Relaxed surfaces of BiTa7O19 (P-6c2)

Miller indices refer to the conventional cell with roughly a = 6.2 Å, c = 20.0 Å. A slab's termination, or an adsorbate's site, needn't be the most stable one. Unless it was free, the lattice is the bulk crystal's, which may come from another functional.

A (0001) slab with OH added as an adsorbate (4 Bi, 1 H, 77 O and 28 Ta atoms, net moment 1 μB), relaxed in r2SCAN with the first 57 atoms held:
110
Lattice="6.2261 0 0 0 10.784 0 0 0 34.9554" pbc="T T F"
O 5.6 1.589 6.026
O 4.758 5.249 6.098
O 5.497 9.282 6.13
O 2.918 8.965 7.362
Ta 5.474 1.829 7.71
O 0.238 3.725 7.768
Ta 5.1 5.391 7.767
O 0.63 6.295 7.793
Ta 4.997 9.233 7.766
O 3.875 0.288 7.931
O 1.602 1.658 7.887
O 3.935 3.077 7.955
O 4.373 7.269 8.093
Ta 2.197 7.286 8.234
Ta 1.973 10.497 8.231
Ta 2.098 3.518 8.314
O 2.908 5.325 8.261
O 0.819 8.735 8.332
O 6.183 0.065 8.479
O 5.236 4.852 10.046
O 5.614 2.07 10.09
O 1.795 3.572 10.143
O 2.398 7.478 10.089
O 4.632 9.263 10.076
O 2.171 10.374 10.07
Bi 6.057 0.069 11.007
Ta 6.132 3.59 11.148
Ta 3.201 8.981 11.287
Bi 3.222 5.348 11.37
O 1.063 4.828 12.305
O 3.763 7.428 12.315
O 1.517 9.256 12.345
O 0.538 2.042 12.384
O 4.598 3.823 12.353
O 4.149 10.295 12.378
O 3.143 5.389 13.839
O 6.214 10.758 13.974
O 2.368 0.503 14.286
Ta 0.892 1.783 14.272
O 4.626 1.81 14.331
O 2.344 3.169 14.291
Ta 1.122 5.195 14.293
O 5.456 5.797 14.294
O 1.57 7.151 14.261
O 5.488 8.437 14.289
Ta 1.12 9.085 14.257
Ta 4.255 3.75 14.433
Ta 3.986 7.186 14.411
Ta 4.237 10.674 14.403
O 3.125 8.991 14.528
O 0.011 3.564 14.562
O 0.654 1.567 16.221
O 1.426 5.15 16.191
O 3.767 6.959 16.234
O 1.061 9.421 16.186
O 4.174 4.029 16.27
O 4.539 10.542 16.264
O 0.013 3.602 17.936
O 3.123 8.96 17.895
Ta 1.119 5.297 18.044
Ta 1.147 9.172 18.043
Ta 0.87 1.778 18.058
O 1.525 7.205 18.121
O 2.342 0.4 18.164
O 4.68 1.765 18.205
O 2.385 3.046 18.159
Ta 4.233 3.683 18.183
O 5.479 5.9 18.159
Ta 4.005 7.187 18.164
O 5.455 8.553 18.168
Ta 4.252 10.588 18.161
O 3.106 5.37 18.518
O 0.022 10.779 18.566
O 0.668 2.067 20.119
O 4.615 3.876 20.128
O 1.041 4.932 20.075
O 3.67 7.425 20.09
O 1.471 9.186 20.14
O 4.144 10.181 20.119
Ta 0.123 3.555 21.13
Bi 2.991 5.375 21.283
Ta 3.114 8.969 21.295
Bi 0.091 10.541 21.365
O 1.544 3.825 22.349
O 5.512 2.106 22.366
O 5.298 4.965 22.411
O 2.566 7.396 22.375
O 4.771 9.152 22.407
O 2.101 10.204 22.429
O 3.041 5.373 23.892
O 6.184 10.723 23.951
O 0.655 8.255 24.141
Ta 5.391 1.848 24.189
O 3.936 3.263 24.212
Ta 5.035 5.08 24.213
O 1.346 1.877 24.361
Ta 2.201 7.151 24.408
O 0.773 5.676 24.536
Ta 5.125 8.933 24.469
O 3.866 0.72 24.598
O 4.634 6.994 24.569
O 3.106 8.956 24.605
Ta 2.032 10.775 24.563
Ta 1.908 3.823 24.683
O 6.071 3.555 25.036
O 5.402 9.411 26.231
O 1.538 10.505 26.21
O 2.359 3.964 26.335
O 2.389 7.068 26.301
H 0.026 9.798 26.565

A (0001) slab (4 Bi, 76 O and 28 Ta atoms), relaxed in HSE06+D4 with the first 57 atoms held:
108
Lattice="6.2261 0 0 0 10.784 0 0 0 34.9554" pbc="T T F"
O 5.6 1.589 6.026
O 4.758 5.249 6.098
O 5.497 9.282 6.13
O 2.918 8.965 7.362
Ta 5.474 1.829 7.71
O 0.238 3.725 7.768
Ta 5.1 5.391 7.767
O 0.63 6.295 7.793
Ta 4.997 9.233 7.766
O 3.875 0.288 7.931
O 1.602 1.658 7.887
O 3.935 3.077 7.955
O 4.373 7.269 8.093
Ta 2.197 7.286 8.234
Ta 1.973 10.497 8.231
Ta 2.098 3.518 8.314
O 2.908 5.325 8.261
O 0.819 8.735 8.332
O 6.183 0.065 8.479
O 5.236 4.852 10.046
O 5.614 2.07 10.09
O 1.795 3.572 10.143
O 2.398 7.478 10.089
O 4.632 9.263 10.076
O 2.171 10.374 10.07
Bi 6.057 0.069 11.007
Ta 6.132 3.59 11.148
Ta 3.201 8.981 11.287
Bi 3.222 5.348 11.37
O 1.063 4.828 12.305
O 3.763 7.428 12.315
O 1.517 9.256 12.345
O 0.538 2.042 12.384
O 4.598 3.823 12.353
O 4.149 10.295 12.378
O 3.143 5.389 13.839
O 6.214 10.758 13.974
O 2.368 0.503 14.286
Ta 0.892 1.783 14.272
O 4.626 1.81 14.331
O 2.344 3.169 14.291
Ta 1.122 5.195 14.293
O 5.456 5.797 14.294
O 1.57 7.151 14.261
O 5.488 8.437 14.289
Ta 1.12 9.085 14.257
Ta 4.255 3.75 14.433
Ta 3.986 7.186 14.411
Ta 4.237 10.674 14.403
O 3.125 8.991 14.528
O 0.011 3.564 14.562
O 0.654 1.567 16.221
O 1.426 5.15 16.191
O 3.767 6.959 16.234
O 1.061 9.421 16.186
O 4.174 4.029 16.27
O 4.539 10.542 16.264
O 0.018 3.604 17.928
O 3.125 8.95 17.884
Ta 0.875 1.795 18.037
Ta 1.115 5.31 18.043
Ta 1.147 9.153 18.014
O 2.332 0.377 18.148
O 1.516 7.213 18.116
O 4.693 1.746 18.178
O 2.393 3.002 18.16
Ta 4.225 3.661 18.182
O 5.495 5.93 18.156
Ta 4.011 7.173 18.172
O 5.45 8.585 18.152
Ta 4.236 10.57 18.152
O 3.103 5.357 18.455
O 0.029 10.782 18.611
O 1.038 4.912 20.049
O 3.653 7.435 20.047
O 0.655 2.028 20.12
O 4.632 3.855 20.078
O 1.48 9.214 20.083
O 4.173 10.223 20.133
Bi 0.111 10.732 21.047
Ta 0.086 3.588 21.123
Ta 3.021 8.974 21.272
Bi 2.929 5.46 21.414
O 5.509 2.094 22.312
O 1.523 3.868 22.321
O 5.288 4.972 22.333
O 2.484 7.452 22.309
O 4.901 8.949 22.263
O 2.127 10.239 22.363
O 3.07 5.447 23.9
O 3.943 3.343 24.079
Ta 5.206 8.9 24.083
O 6.027 10.709 24.112
Ta 5.319 1.888 24.156
Ta 5.087 5.098 24.162
O 1.259 1.871 24.291
O 0.8 8.437 24.429
O 0.764 5.665 24.452
O 4.708 7.039 24.49
Ta 1.999 0.005 24.606
O 3.753 0.896 24.578
Ta 1.887 3.835 24.62
O 3.342 9.101 24.61
Ta 2.348 7.209 24.671
O 6.041 3.566 25.011
O 2.374 3.887 26.252
O 2.483 6.972 26.347
O 1.649 10.63 26.265
